Trigonal RbCs5P2 from first principles

This crystal was modelled from RbK5P2 (P3m1; itself a constructed crystal) by replacing K by Cs.

How was it computed?
Our DFT code relaxed the cell in r2SCAN, with our DFT code's soft PAW datasets, plane waves to 500 eV, Gaussian smearing of 0.1 eV. A copy was also relaxed with the hybrid HSE06 (VASP), PBEsol (our DFT code) and the machine-learned potential PET-OMat-S.

Computing times, on virtual CPUs of a shared AMD EPYC server
Method | k-points | One run
r2SCAN (our DFT code) | 8×8×4 | 97 s on 1 CPU
PBEsol (our DFT code) | 8×8×4 | 62 s on 1 CPU
TASK (VASP) | 8×8×4 | not given
r2SCAN+rVV10 (VASP) | 8×8×4 | not given
HSE06 (VASP) | 3×3×2 | not given
PET-OMat-S | n/a | under 1 s on 1 CPU
One run is the wall time to compute the 8-atom cell from scratch, at fixed geometry with those k-points, plus any analysis of its bands, orbitals and charges, which differs between methods. Semilocal runs correct the energies, forces and stresses of HSE06 (VASP) for a coarse k-mesh, and a single run's time leaves them out.

The formation energy's elemental references include orthorhombic P. The HSE06 k-mesh is coarse, which can put its gap about 0.05 eV off. The density of states is a broadened average over interpolated bands, and can be 20% or more from the value at the Fermi level itself.

Where are the atoms?
The crystal is trigonal (P3m1). Its primitive cell in POSCAR format:
RbCs5P2
1.0
3.1021 5.3729 0
-6.2041 0 0
0 0 10.8969
P Cs Rb
2 5 1
Direct
0 0 0.6706
0.3333 0.6667 0.1645
0 0 0.3328
0.3333 0.6667 0.4972
0.3333 0.6667 0.8376
0.6667 0.3333 0.1646
0.6667 0.3333 0.6703
0 0 0.9921

What is known of its stability?
At 0 K, r2SCAN finds no imaginary vibration at the zone centre, though PET-OMat-S finds a vibration that is very soft or unstable.

What does the calculation predict?
Property | Method and value
Band gap (eV) | r2SCAN gives 0.14, HSE06 gives 0.41, PBEsol gives 0.00
Formation energy (eV/atom) | r2SCAN gives −0.283, HSE06 gives −0.138, PBEsol gives −0.184, PET-OMat-S gives −0.146
Volume per atom (Å³) | r2SCAN gives 45.41, HSE06 gives 45.90, PBEsol gives 42.80, PET-OMat-S gives 47.46
Bulk modulus (GPa) | PBEsol gives 12, PET-OMat-S gives 10
Density of states at E_F (states/eV per atom) | PBEsol gives 0.42
Shear modulus (GPa) | PBEsol gives 3, PET-OMat-S gives 3

TASK in the program VASP disagrees on the band gap, giving 1.75 eV.